Relaxed surfaces of W6Ti4O25 (Cmcm)

Miller indices refer to the conventional cell with roughly a = 6.9 Å, b = 12.4 Å, c = 27.9 Å. A slab's termination, or an adsorbate's site, needn't be the most stable one. Unless it was free, the lattice is the bulk crystal's, which may come from another functional.

A (110) slab with NH3 added as an adsorbate (3 H, 1 N, 100 O, 16 Ti and 24 W atoms), relaxed in r2SCAN with the first 40 atoms held:
144
Lattice="7.1017 0 0 0 27.9271 0 0 0 28.0007" pbc="T T F"
O 3.115 4.044 6.269
O 3.116 9.912 6.269
O 3.183 15.602 6.334
O 3.155 20.944 6.323
O 3.184 26.287 6.336
W 3.1 4.126 7.97
W 3.1 9.835 7.97
W 3.016 15.367 8.01
W 2.89 20.944 8
W 3.015 26.523 8.011
O 2.043 0.096 8.302
O 2.044 13.868 8.304
O 1.952 19.462 8.428
O 1.953 22.428 8.428
O 2.292 5.66 8.488
O 2.291 8.304 8.493
O 2.272 2.677 8.631
O 4.806 4.149 8.57
O 4.807 9.812 8.57
O 2.274 11.287 8.627
O 2.234 16.809 8.723
O 2.231 25.081 8.723
O 4.664 15.19 8.754
O 4.508 20.944 8.848
O 4.662 26.698 8.757
W 0.99 6.98 9.343
Ti 1.054 1.315 9.462
O 6.936 2.665 9.548
O 6.94 11.292 9.547
Ti 1.055 12.645 9.461
Ti 0.94 18.137 9.484
Ti 0.939 23.751 9.483
O 6.988 5.562 9.617
O 6.986 8.395 9.618
O 6.782 16.82 9.553
O 6.78 25.066 9.555
O 6.974 14.001 9.791
O 6.975 27.884 9.793
O 6.808 19.541 9.863
O 6.808 22.346 9.862
Ti 5.949 4.064 10.105
Ti 5.95 9.9 10.104
Ti 5.894 15.384 10.196
Ti 5.897 26.508 10.188
W 5.789 20.942 10.377
O 2.137 6.969 10.896
O 4.542 2.803 10.999
O 4.68 5.528 11.01
O 4.677 8.418 10.994
O 4.54 11.142 11.002
O 2.014 1.302 11.082
O 2.008 12.646 11.08
O 4.43 16.734 11.071
O 4.456 25.153 11.148
O 1.877 18.171 11.16
O 4.421 19.614 11.23
O 1.9 23.722 11.163
O 4.585 13.996 11.257
O 4.431 22.288 11.25
O 4.595 27.879 11.268
W 3.843 6.976 11.541
W 3.729 1.412 11.7
W 3.723 12.539 11.696
W 3.593 18.121 11.733
W 3.596 23.763 11.772
O 6.837 4.052 11.973
O 6.832 9.904 11.966
O 6.697 15.574 12.041
O 6.768 26.359 12.027
O 6.676 20.917 12.206
O 3.758 6.987 13.328
O 3.686 1.6 13.456
O 3.671 12.359 13.452
O 3.6 18.03 13.496
O 3.559 23.827 13.556
W 6.833 4.165 13.739
W 6.828 9.82 13.735
W 6.645 15.388 13.803
W 6.715 26.548 13.78
W 6.628 20.963 14.007
O 5.858 0.079 14.202
O 6.015 5.663 14.239
O 5.763 13.938 14.226
O 1.438 4.2 14.339
O 5.986 8.34 14.255
O 1.434 9.762 14.333
O 5.969 2.792 14.406
O 5.987 11.213 14.38
O 1.256 15.227 14.404
O 1.318 26.648 14.403
O 5.858 16.784 14.522
O 5.751 22.416 14.476
O 5.868 25.158 14.478
O 5.759 19.556 14.619
O 1.185 21.046 14.713
W 4.647 6.988 15.134
Ti 4.543 1.455 15.304
Ti 4.518 12.547 15.305
Ti 4.509 23.93 15.3
Ti 4.365 18.079 15.38
O 3.633 5.572 15.627
O 3.603 8.372 15.647
O 3.473 0.053 15.688
O 3.411 13.882 15.709
O 3.656 11.079 15.943
O 3.372 16.612 15.898
O 3.302 19.442 15.897
O 3.491 25.275 15.916
O 3.649 2.862 15.972
Ti 2.389 4.188 16.021
Ti 2.384 9.794 16.014
Ti 2.222 15.257 16.022
Ti 2.286 26.641 16.027
O 3.482 22.349 16.054
W 2.196 20.811 16.545
O 5.785 1.217 16.733
O 5.921 6.986 16.651
O 5.765 12.753 16.731
O 1.098 2.85 16.786
O 1.091 11.117 16.77
O 0.9 16.577 16.824
O 1.045 25.236 16.837
O 0.776 19.547 16.916
H 4.023 22.313 16.859
O 5.574 23.755 16.887
O 5.416 18.023 17.034
O 1.38 5.507 17.07
O 1.37 8.47 17.087
O 1.02 22.311 17.247
O 1.306 27.836 17.213
O 1.285 14.04 17.258
W 0.321 1.406 17.495
W 0.435 6.987 17.504
W 0.298 12.547 17.5
W 0.046 17.984 17.514
W 0.165 23.866 17.573
N 3.025 20.651 18.273
H 3.744 19.968 18.488
H 2.704 21.119 19.114
O 0.135 1.642 19.17
O 0.166 6.976 19.181
O 0.101 12.281 19.17
O 0.161 17.938 19.215
O 0.072 24.084 19.262

A (110) slab with NH3 added as an adsorbate (3 H, 1 N, 100 O, 16 Ti and 24 W atoms), relaxed in r2SCAN with the first 40 atoms held:
144
Lattice="7.1017 0 0 0 27.9271 0 0 0 28.0007" pbc="T T F"
O 3.115 4.044 6.269
O 3.116 9.912 6.269
O 3.183 15.602 6.334
O 3.155 20.944 6.323
O 3.184 26.287 6.336
W 3.1 4.126 7.97
W 3.1 9.835 7.97
W 3.016 15.367 8.01
W 2.89 20.944 8
W 3.015 26.523 8.011
O 2.043 0.096 8.302
O 2.044 13.868 8.304
O 1.952 19.462 8.428
O 1.953 22.428 8.428
O 2.292 5.66 8.488
O 2.291 8.304 8.493
O 2.272 2.677 8.631
O 4.806 4.149 8.57
O 4.807 9.812 8.57
O 2.274 11.287 8.627
O 2.234 16.809 8.723
O 2.231 25.081 8.723
O 4.664 15.19 8.754
O 4.508 20.944 8.848
O 4.662 26.698 8.757
W 0.99 6.98 9.343
Ti 1.054 1.315 9.462
O 6.936 2.665 9.548
O 6.94 11.292 9.547
Ti 1.055 12.645 9.461
Ti 0.94 18.137 9.484
Ti 0.939 23.751 9.483
O 6.988 5.562 9.617
O 6.986 8.395 9.618
O 6.782 16.82 9.553
O 6.78 25.066 9.555
O 6.974 14.001 9.791
O 6.975 27.884 9.793
O 6.808 19.541 9.863
O 6.808 22.346 9.862
Ti 5.949 4.06 10.105
Ti 5.949 9.9 10.104
Ti 5.894 15.388 10.193
Ti 5.893 26.499 10.194
W 5.786 20.944 10.37
O 2.139 6.978 10.897
O 4.54 2.815 11.01
O 4.681 5.537 11.005
O 4.677 8.424 11.004
O 4.542 11.146 11.009
O 2.012 1.31 11.083
O 2.013 12.65 11.081
O 4.439 16.725 11.07
O 4.437 25.163 11.069
O 1.887 18.163 11.161
O 4.43 19.602 11.25
O 4.43 22.285 11.25
O 1.886 23.725 11.161
O 4.592 13.998 11.257
O 4.592 27.89 11.259
W 3.843 6.98 11.544
W 3.726 1.416 11.701
W 3.727 12.545 11.699
W 3.599 18.108 11.742
W 3.598 23.779 11.741
O 6.83 4.051 11.977
O 6.831 9.907 11.975
O 6.717 15.571 12.049
O 6.714 26.316 12.053
O 6.677 20.945 12.182
O 3.755 6.982 13.332
O 3.681 1.58 13.462
O 3.683 12.38 13.46
O 3.595 17.983 13.506
O 3.594 23.907 13.505
W 6.824 4.152 13.743
W 6.824 9.817 13.742
W 6.686 15.394 13.809
W 6.685 26.503 13.812
W 6.602 20.948 13.975
O 5.838 0.046 14.239
O 6.004 5.649 14.25
O 5.825 13.934 14.242
O 1.431 4.189 14.343
O 5.992 8.33 14.257
O 1.43 9.769 14.341
O 5.965 2.774 14.404
O 5.976 11.207 14.393
O 1.305 15.279 14.411
O 1.307 26.604 14.411
O 5.876 16.779 14.528
O 5.744 19.509 14.514
O 5.755 22.396 14.509
O 5.866 25.128 14.537
O 1.172 20.941 14.654
W 4.642 6.981 15.138
Ti 4.528 1.41 15.304
Ti 4.531 12.548 15.302
Ti 4.426 18.061 15.368
Ti 4.424 23.824 15.368
O 3.623 5.569 15.633
O 3.613 8.38 15.644
O 3.453 0.018 15.698
O 3.441 13.928 15.699
O 3.355 19.512 15.823
O 3.363 22.367 15.816
O 3.653 11.107 15.948
O 3.637 2.842 15.952
Ti 2.387 4.168 16.019
Ti 2.387 9.796 16.018
Ti 2.264 15.29 16.03
O 3.461 16.647 15.984
O 3.447 25.229 15.987
Ti 2.262 26.596 16.032
W 2.313 20.943 16.309
O 5.766 1.214 16.742
O 5.917 6.981 16.655
O 5.771 12.756 16.737
O 1.088 2.847 16.793
O 1.103 11.141 16.777
O 0.977 16.653 16.83
O 0.966 25.256 16.848
O 5.559 18.197 16.97
O 5.555 23.693 16.972
O 1.377 5.506 17.065
O 1.365 8.476 17.075
O 1.022 22.283 17.134
O 1.288 14.084 17.217
O 1.017 19.624 17.152
O 1.291 27.827 17.2
W 0.31 1.394 17.49
W 0.436 6.985 17.498
W 0.314 12.58 17.488
W 0.161 18.073 17.551
W 0.157 23.822 17.553
N 3.34 20.956 18.267
H 3.944 20.144 18.374
H 3.918 21.787 18.371
H 2.676 20.949 19.037
O 0.134 1.618 19.168
O 0.174 6.978 19.176
O 0.135 12.337 19.163
O 0.13 17.916 19.253
O 0.129 23.959 19.256

A (110) slab (100 O, 16 Ti and 24 W atoms), relaxed in r2SCAN with the first 40 atoms held:
140
Lattice="7.1017 0 0 0 27.9271 0 0 0 28.0007" pbc="T T F"
O 3.115 4.044 6.269
O 3.116 9.912 6.269
O 3.183 15.602 6.334
O 3.155 20.944 6.323
O 3.184 26.287 6.336
W 3.1 4.126 7.97
W 3.1 9.835 7.97
W 3.016 15.367 8.01
W 2.89 20.944 8
W 3.015 26.523 8.011
O 2.043 0.096 8.302
O 2.044 13.868 8.304
O 1.952 19.462 8.428
O 1.953 22.428 8.428
O 2.292 5.66 8.488
O 2.291 8.304 8.493
O 2.272 2.677 8.631
O 4.806 4.149 8.57
O 4.807 9.812 8.57
O 2.274 11.287 8.627
O 2.234 16.809 8.723
O 2.231 25.081 8.723
O 4.664 15.19 8.754
O 4.508 20.944 8.848
O 4.662 26.698 8.757
W 0.99 6.98 9.343
Ti 1.054 1.315 9.462
O 6.936 2.665 9.548
O 6.94 11.292 9.547
Ti 1.055 12.645 9.461
Ti 0.94 18.137 9.484
Ti 0.939 23.751 9.483
O 6.988 5.562 9.617
O 6.986 8.395 9.618
O 6.782 16.82 9.553
O 6.78 25.066 9.555
O 6.974 14.001 9.791
O 6.975 27.884 9.793
O 6.808 19.541 9.863
O 6.808 22.346 9.862
Ti 5.949 4.06 10.105
Ti 5.95 9.899 10.104
Ti 5.895 15.385 10.193
Ti 5.894 26.502 10.195
W 5.783 20.944 10.365
O 2.138 6.979 10.897
O 4.54 2.812 11.009
O 4.679 5.537 11.004
O 4.676 8.426 11.003
O 4.543 11.15 11.007
O 2.013 1.307 11.082
O 2.013 12.651 11.081
O 4.453 16.729 11.107
O 4.451 25.16 11.108
O 1.893 18.16 11.163
O 1.892 23.726 11.162
O 4.591 14.002 11.257
O 4.428 19.605 11.252
O 4.429 22.284 11.251
O 4.593 27.887 11.26
W 3.843 6.981 11.543
W 3.727 1.414 11.701
W 3.727 12.547 11.699
W 3.6 18.114 11.762
W 3.599 23.774 11.762
O 6.831 4.052 11.973
O 6.831 9.907 11.973
O 6.743 15.542 12.04
O 6.742 26.345 12.043
O 6.672 20.944 12.17
O 3.754 6.981 13.33
O 3.681 1.581 13.46
O 3.684 12.381 13.458
O 3.59 18.018 13.528
O 3.589 23.868 13.529
W 6.824 4.154 13.74
W 6.825 9.815 13.74
W 6.697 15.381 13.8
W 6.696 26.516 13.802
W 6.58 20.948 13.958
O 5.839 0.049 14.238
O 6.001 5.649 14.246
O 5.828 13.93 14.245
O 1.43 4.197 14.338
O 5.992 8.328 14.254
O 1.431 9.763 14.338
O 5.967 2.774 14.4
O 5.978 11.204 14.393
O 1.308 15.273 14.421
O 1.309 26.613 14.421
O 5.885 16.783 14.487
O 5.735 19.51 14.498
O 5.751 22.398 14.492
O 5.873 25.125 14.496
O 1.18 20.94 14.611
W 4.642 6.981 15.136
Ti 4.53 1.422 15.307
Ti 4.53 12.539 15.307
Ti 4.475 18.024 15.396
Ti 4.474 23.863 15.397
O 3.623 5.572 15.637
O 3.611 8.378 15.64
O 3.457 0.031 15.704
O 3.444 13.917 15.71
O 3.649 11.1 15.945
O 3.429 19.519 15.889
O 3.444 22.353 15.882
O 3.636 2.851 15.95
Ti 2.383 4.174 16.017
Ti 2.383 9.79 16.017
Ti 2.268 15.28 16.041
O 3.493 16.625 15.952
O 3.478 25.25 15.958
Ti 2.268 26.61 16.042
W 2.332 20.943 16.159
O 5.762 1.228 16.746
O 5.916 6.982 16.653
O 5.761 12.739 16.745
O 1.085 2.856 16.785
O 1.095 11.128 16.771
O 1.056 16.651 16.868
O 5.62 18.116 16.929
O 5.618 23.776 16.931
O 1.044 25.259 16.883
O 1.03 19.632 17.025
O 1.039 22.277 17.005
O 1.376 5.507 17.068
O 1.365 8.473 17.077
O 1.275 14.069 17.203
O 1.284 27.841 17.193
W 0.307 1.408 17.491
W 0.433 6.985 17.5
W 0.308 12.565 17.489
W 0.223 18.094 17.534
W 0.222 23.802 17.533
O 0.138 1.637 19.168
O 0.169 6.979 19.177
O 0.14 12.321 19.164
O 0.203 18.004 19.234
O 0.204 23.873 19.234
